Relaxed crystal structures

Sr2PtZn3 (Fmmm), relaxed in r2SCAN:
{"group": "Fmmm", "cell": {"a": 8.478, "b": 8.923, "c": 15.3}, "sites": [["Sr", "8f", 0.25, 0.25, 0.25], ["Sr", "8g", 0.244, 0, 0], ["Pt", "8i", 0, 0, 0.1653], ["Zn", "8i", 0, 0, 0.3309], ["Zn", "16m", 0, 0.2483, 0.0845]]}

Zr2PtAl3 (P63/mmc), relaxed in r2SCAN:
{"group": "P6_3/mmc", "cell": {"a": 5.325, "c": 8.394}, "sites": [["Zr", "4f", "1/3", "2/3", 0.0678], ["Pt", "2a", 0, 0, 0], ["Al", "6h", 0.8312, 0.6624, 0.25]]}

Zr2PtAl3 (R-3m), relaxed in r2SCAN:
{"group": "R-3m", "cell": {"a": 5.31, "c": 12.697}, "sites": [["Zr", "6c", 0, 0, 0.3743], ["Pt", "3a", 0, 0, 0], ["Al", "9d", 0.5, 0, 0.5]]}

Li2Pd3Pt (C2/m), relaxed in r2SCAN:
{"group": "C2/m", "cell": {"a": 4.736, "b": 8.152, "c": 4.696, "beta": 110.2}, "sites": [["Li", "4g", 0, 0.165, 0], ["Pd", "2c", 0, 0, 0.5], ["Pd", "4h", 0, 0.3355, 0.5], ["Pt", "2b", 0, 0.5, 0]]}

K2PtAg3 (R-3m), relaxed in r2SCAN:
{"group": "R-3m", "cell": {"a": 5.766, "c": 13.883}, "sites": [["K", "6c", 0, 0, 0.3725], ["Pt", "3a", 0, 0, 0], ["Ag", "9d", 0.5, 0, 0.5]]}

PtAu3Ga2 (Cmc21), relaxed in r2SCAN:
{"group": "Cmc2_1", "cell": {"a": 3.491, "b": 17.621, "c": 6.604}, "sites": [["Pt", "4a", 0, 0.1721, 0], ["Au", "4a", 0, 0.0857, 0.3759], ["Au", "4a", 0, 0.3266, 0.1343], ["Au", "4a", 0, 0.4626, 0.5611], ["Ga", "4a", 0, 0.0604, 0.7586], ["Ga", "4a", 0, 0.2841, 0.7497]]}

PtAu3Ga2 (P4/mmm), relaxed in r2SCAN:
{"group": "P4/mmm", "cell": {"a": 3.131, "c": 9.999}, "sites": [["Pt", "1a", 0, 0, 0], ["Ga", "2h", 0.5, 0.5, 0.1503], ["Au", "2g", 0, 0, 0.3115], ["Au", "1d", 0.5, 0.5, 0.5]]}

Ba2PtIn3 (Cm), relaxed in r2SCAN:
{"group": "Cm", "cell": {"a": 12.249, "b": 4.791, "c": 8.145, "beta": 129.62}, "sites": [["Ba", "2a", 0, 0, 0], ["Ba", "2a", 0.1345, 0, 0.6034], ["Pt", "2a", 0.4189, 0, 0.598], ["In", "2a", 0.3737, 0, 0.2151], ["In", "2a", 0.6966, 0, 0.9818], ["In", "2a", 0.7732, 0, 0.4144]]}

Sr2PtIn3 (Cm), relaxed in r2SCAN:
{"group": "Cm", "cell": {"a": 11.357, "b": 4.807, "c": 7.886, "beta": 130.16}, "sites": [["Sr", "2a", 0.55, 0, 0.8], ["Sr", "2a", 0.4308, 0, 0.1853], ["Pt", "2a", 0.1501, 0, 0.2016], ["In", "2a", 0.1618, 0, 0.5719], ["In", "2a", 0.852, 0, 0.8058], ["In", "2a", 0.8069, 0, 0.3797]]}

Ba2PtIn3 (Cm), relaxed in PBEsol:
{"group": "Cm", "cell": {"a": 11.534, "b": 4.894, "c": 8.116, "beta": 131.04}, "sites": [["Ba", "2a", 0.55, 0, 0.8], ["Ba", "2a", 0.4178, 0, 0.1883], ["Pt", "2a", 0.1439, 0, 0.2166], ["In", "2a", 0.1634, 0, 0.5791], ["In", "2a", 0.8547, 0, 0.8103], ["In", "2a", 0.7965, 0, 0.3907]]}
